Relaxed structures from a DFT study of SiClN(C(CH3)(NCH3))(CH3) adsorbed on Ru/Si-terminated CsCl-type RuSi(110)

They can include metastable forms and reference structures, such as a clean host or a free molecule. Learned potentials proposed many of the starting structures, and made any amorphous part.

A slab (C4ClH9N2Ru32Si33), relaxed in rev-vdW-DF2 with the first 32 atoms held:
81
Lattice="10.1525 0 0 -3.3842 9.5719 0 0 0 25" pbc="T T F"
Ru 0.846 1.196 6
Si 3.384 1.196 6
Ru 5.922 1.196 6
Si 8.46 1.196 6
Si 0 3.59 6
Ru 2.538 3.59 6
Si 5.076 3.59 6
Ru 7.614 3.59 6
Ru -0.846 5.982 6
Si 1.692 5.982 6
Ru 4.23 5.982 6
Si 6.768 5.982 6
Si -1.692 8.375 6
Ru 0.846 8.375 6
Si 3.384 8.375 6
Ru 5.922 8.375 6
Si 0 0 8.072
Ru 2.538 0 8.072
Si 5.076 0 8.072
Ru 7.614 0 8.072
Ru -0.846 2.393 8.072
Si 1.692 2.393 8.072
Ru 4.23 2.393 8.072
Si 6.768 2.393 8.072
Si -1.692 4.786 8.072
Ru 0.846 4.786 8.072
Si 3.384 4.786 8.072
Ru 5.922 4.786 8.072
Ru -2.538 7.179 8.072
Si 0 7.179 8.072
Ru 2.538 7.179 8.072
Si 5.076 7.179 8.072
Ru 0.834 1.192 10.066
Ru 5.917 1.173 10.066
Si -0.034 3.565 10.131
Ru 2.503 3.608 10.118
Si 5.116 3.585 10.148
Ru 7.612 3.575 10.067
Ru -0.831 5.966 10.089
Ru 4.227 5.985 10.087
Ru 5.911 8.378 10.088
Si 3.375 1.209 10.173
Si 8.449 1.191 10.159
Si 1.706 6 10.23
Si 6.79 5.984 10.153
Si -1.697 8.408 10.218
Si 3.404 8.362 10.208
Ru 0.865 8.342 10.275
Ru 7.603 0.035 12.131
Ru 4.281 2.426 12.073
Ru 9.289 2.383 12.098
Ru 6.013 4.803 12.113
Ru 7.591 7.17 12.102
Ru 2.474 0.161 12.154
Si 1.668 2.445 12.218
Si 3.545 4.744 12.162
Ru 0.809 4.799 12.187
Si 5.122 0.014 12.288
Si 6.777 2.423 12.287
Si -1.655 4.811 12.307
Ru 2.713 7.04 12.287
Si 5.136 7.217 12.323
Si -3.377 9.568 12.268
Si -0.12 7.127 12.365
N 0.601 9.298 13.751
Si 1.812 5.493 14.094
C 0.476 7.873 14.106
N 1.83 7.266 14.359
H 4.235 1.699 14.464
C 3.946 0.71 14.861
H -1.454 8.117 15.042
H 2.98 8.901 15.056
H 2.926 0.801 15.261
C -0.492 7.626 15.254
H -0.684 6.546 15.352
C 2.693 7.89 15.38
H 3.612 7.301 15.483
H 4.637 0.452 15.678
Cl 2.797 4.654 15.737
H -0.114 7.998 16.22
H 2.189 7.932 16.36

A slab (C4ClH9N2Ru32Si33), relaxed in rev-vdW-DF2 with the first 32 atoms held:
81
Lattice="10.1525 0 0 -3.3842 9.5719 0 0 0 25" pbc="T T F"
Ru 0.846 1.196 6
Si 3.384 1.196 6
Ru 5.922 1.196 6
Si 8.46 1.196 6
Si 0 3.59 6
Ru 2.538 3.59 6
Si 5.076 3.59 6
Ru 7.614 3.59 6
Ru -0.846 5.982 6
Si 1.692 5.982 6
Ru 4.23 5.982 6
Si 6.768 5.982 6
Si -1.692 8.375 6
Ru 0.846 8.375 6
Si 3.384 8.375 6
Ru 5.922 8.375 6
Si 0 0 8.072
Ru 2.538 0 8.072
Si 5.076 0 8.072
Ru 7.614 0 8.072
Ru -0.846 2.393 8.072
Si 1.692 2.393 8.072
Ru 4.23 2.393 8.072
Si 6.768 2.393 8.072
Si -1.692 4.786 8.072
Ru 0.846 4.786 8.072
Si 3.384 4.786 8.072
Ru 5.922 4.786 8.072
Ru -2.538 7.179 8.072
Si 0 7.179 8.072
Ru 2.538 7.179 8.072
Si 5.076 7.179 8.072
Ru 0.815 1.213 10.106
Ru 5.928 1.191 10.089
Ru 2.525 3.603 10.116
Ru 7.6 3.597 10.125
Ru 4.282 5.942 10.133
Ru -0.831 5.974 10.109
Si 1.708 6.01 10.147
Ru 0.852 8.376 10.081
Ru 5.9 8.37 10.078
Si 3.391 1.187 10.164
Si 8.439 1.157 10.152
Si -0.009 3.597 10.219
Si 5.086 3.583 10.209
Si 6.778 5.986 10.204
Si -1.691 8.388 10.154
Si 3.383 8.371 10.182
Ru 4.24 2.354 12.118
Ru 2.531 7.168 12.109
Ru -2.544 7.261 12.101
Ru -0.841 9.558 12.112
Ru 4.23 9.558 12.129
Si 1.736 2.339 12.211
Si 6.795 2.37 12.193
Ru 9.299 2.41 12.199
Ru 0.824 4.756 12.214
Si 3.354 4.777 12.227
Si 5.08 7.19 12.246
Si 0.012 0.064 12.341
Ru 5.936 4.784 12.286
Si 0.003 7.168 12.266
Si 1.676 9.545 12.293
Si -1.736 4.94 12.399
Si -0.202 3.663 14.07
N 6.171 4.424 14.435
N -1.653 4.794 14.527
H 4.567 3.08 14.734
H 4.161 4.801 14.89
H -0.298 6.376 14.89
C 4.927 4.05 15.125
C 7.277 4.308 15.099
H -2.022 6.807 15.127
C -1.264 6.023 15.278
Cl 0.728 3.217 15.925
H 5.042 3.985 16.213
H -1.15 5.801 16.35
H 6.893 2.737 16.515
C 7.373 3.726 16.486
H 8.422 3.611 16.777
H 6.872 4.362 17.232

A slab (C4ClH9N2Ru32Si33), relaxed in rev-vdW-DF2 with the first 32 atoms held:
81
Lattice="10.1525 0 0 -3.3842 9.5719 0 0 0 25" pbc="T T F"
Ru 0.846 1.196 6
Si 3.384 1.196 6
Ru 5.922 1.196 6
Si 8.46 1.196 6
Si 0 3.59 6
Ru 2.538 3.59 6
Si 5.076 3.59 6
Ru 7.614 3.59 6
Ru -0.846 5.982 6
Si 1.692 5.982 6
Ru 4.23 5.982 6
Si 6.768 5.982 6
Si -1.692 8.375 6
Ru 0.846 8.375 6
Si 3.384 8.375 6
Ru 5.922 8.375 6
Si 0 0 8.072
Ru 2.538 0 8.072
Si 5.076 0 8.072
Ru 7.614 0 8.072
Ru -0.846 2.393 8.072
Si 1.692 2.393 8.072
Ru 4.23 2.393 8.072
Si 6.768 2.393 8.072
Si -1.692 4.786 8.072
Ru 0.846 4.786 8.072
Si 3.384 4.786 8.072
Ru 5.922 4.786 8.072
Ru -2.538 7.179 8.072
Si 0 7.179 8.072
Ru 2.538 7.179 8.072
Si 5.076 7.179 8.072
Ru 2.518 3.567 10.033
Ru 0.848 1.186 10.097
Ru 5.905 1.219 10.097
Ru 7.605 3.605 10.107
Ru -0.85 6.003 10.133
Ru 4.265 5.995 10.063
Ru 0.848 8.377 10.095
Ru 5.95 8.377 10.117
Si 3.381 1.196 10.195
Si 8.468 1.208 10.179
Si 0.011 3.588 10.184
Si 5.011 3.575 10.161
Si 1.735 5.963 10.204
Si 6.777 5.979 10.217
Si -1.675 8.401 10.166
Si 3.368 8.387 10.171
Ru 7.591 0.045 12.113
Ru -0.821 2.382 12.131
Ru 4.181 2.452 12.143
Ru 0.935 4.781 12.14
Ru 2.549 7.17 12.131
Si 4.994 7.226 12.144
Ru -0.846 9.544 12.136
Si 1.708 2.409 12.237
Si -1.582 4.756 12.214
Ru 5.926 4.755 12.188
Ru 7.558 7.141 12.243
Si 5.071 0.032 12.274
Si 6.782 2.415 12.281
Si -0.021 7.154 12.3
Si 6.759 9.554 12.295
Si 3.573 4.965 12.948
Si 6.53 5.971 14.091
N 3.488 5.186 14.833
H 2.423 3.396 15.006
N 5.202 6.768 15.104
H 1.431 4.832 15.34
H 6.607 8.303 15.319
C 2.432 4.389 15.477
C 4.049 6.193 15.509
H 4.941 8.812 15.64
Cl 7.667 5.237 15.739
C 5.661 7.992 15.782
H 2.641 4.251 16.546
H 3.195 7.862 16.514
C 3.355 6.788 16.702
H 2.378 6.335 16.882
H 5.838 7.825 16.855
H 3.967 6.705 17.613

A slab (C4ClH9N2Ru32Si33), relaxed in rev-vdW-DF2 with the first 32 atoms held:
81
Lattice="10.1525 0 0 -3.3842 9.5719 0 0 0 25" pbc="T T F"
Ru 0.846 1.196 6
Si 3.384 1.196 6
Ru 5.922 1.196 6
Si 8.46 1.196 6
Si 0 3.59 6
Ru 2.538 3.59 6
Si 5.076 3.59 6
Ru 7.614 3.59 6
Ru -0.846 5.982 6
Si 1.692 5.982 6
Ru 4.23 5.982 6
Si 6.768 5.982 6
Si -1.692 8.375 6
Ru 0.846 8.375 6
Si 3.384 8.375 6
Ru 5.922 8.375 6
Si 0 0 8.072
Ru 2.538 0 8.072
Si 5.076 0 8.072
Ru 7.614 0 8.072
Ru -0.846 2.393 8.072
Si 1.692 2.393 8.072
Ru 4.23 2.393 8.072
Si 6.768 2.393 8.072
Si -1.692 4.786 8.072
Ru 0.846 4.786 8.072
Si 3.384 4.786 8.072
Ru 5.922 4.786 8.072
Ru -2.538 7.179 8.072
Si 0 7.179 8.072
Ru 2.538 7.179 8.072
Si 5.076 7.179 8.072
Ru 0.795 1.238 10.133
Si 3.368 1.17 10.147
Ru 5.908 1.206 10.109
Ru 2.552 3.576 10.116
Ru 7.629 3.582 10.125
Ru -0.851 5.988 10.089
Ru 4.261 5.966 10.106
Ru 0.84 8.376 10.081
Ru 5.944 8.381 10.078
Si 8.451 1.193 10.204
Si -0.009 3.596 10.209
Si 5.086 3.582 10.219
Si 1.686 5.992 10.164
Si 6.79 6.022 10.153
Si -1.69 8.38 10.181
Si 3.383 8.363 10.154
Ru 2.546 0.011 12.109
Ru 0.836 4.825 12.117
Ru -2.537 7.193 12.129
Ru 2.533 7.193 12.112
Ru 4.236 9.49 12.101
Si 1.724 2.402 12.226
Ru 4.254 2.422 12.215
Si 3.34 4.84 12.211
Ru 5.93 4.77 12.2
Si 8.434 4.81 12.193
Si 6.765 9.561 12.247
Si 5.074 0.011 12.268
Ru 9.294 2.395 12.286
Si 5.064 7.115 12.341
Si 0.016 7.206 12.293
Si 6.814 2.239 12.398
Si 5.282 3.516 14.071
N 9.064 2.751 14.434
N 6.734 2.387 14.527
H 0.513 4.095 14.742
H 5.373 0.813 14.897
H 0.924 2.374 14.882
H 7.097 0.372 15.123
C 7.958 2.87 15.099
C 0.156 3.121 15.125
C 6.343 1.159 15.281
Cl 4.354 3.959 15.927
H 0.044 3.175 16.214
H 6.237 1.381 16.353
C 7.865 3.45 16.486
H 8.352 4.436 16.518
H 6.816 3.573 16.776
H 8.361 2.811 17.232
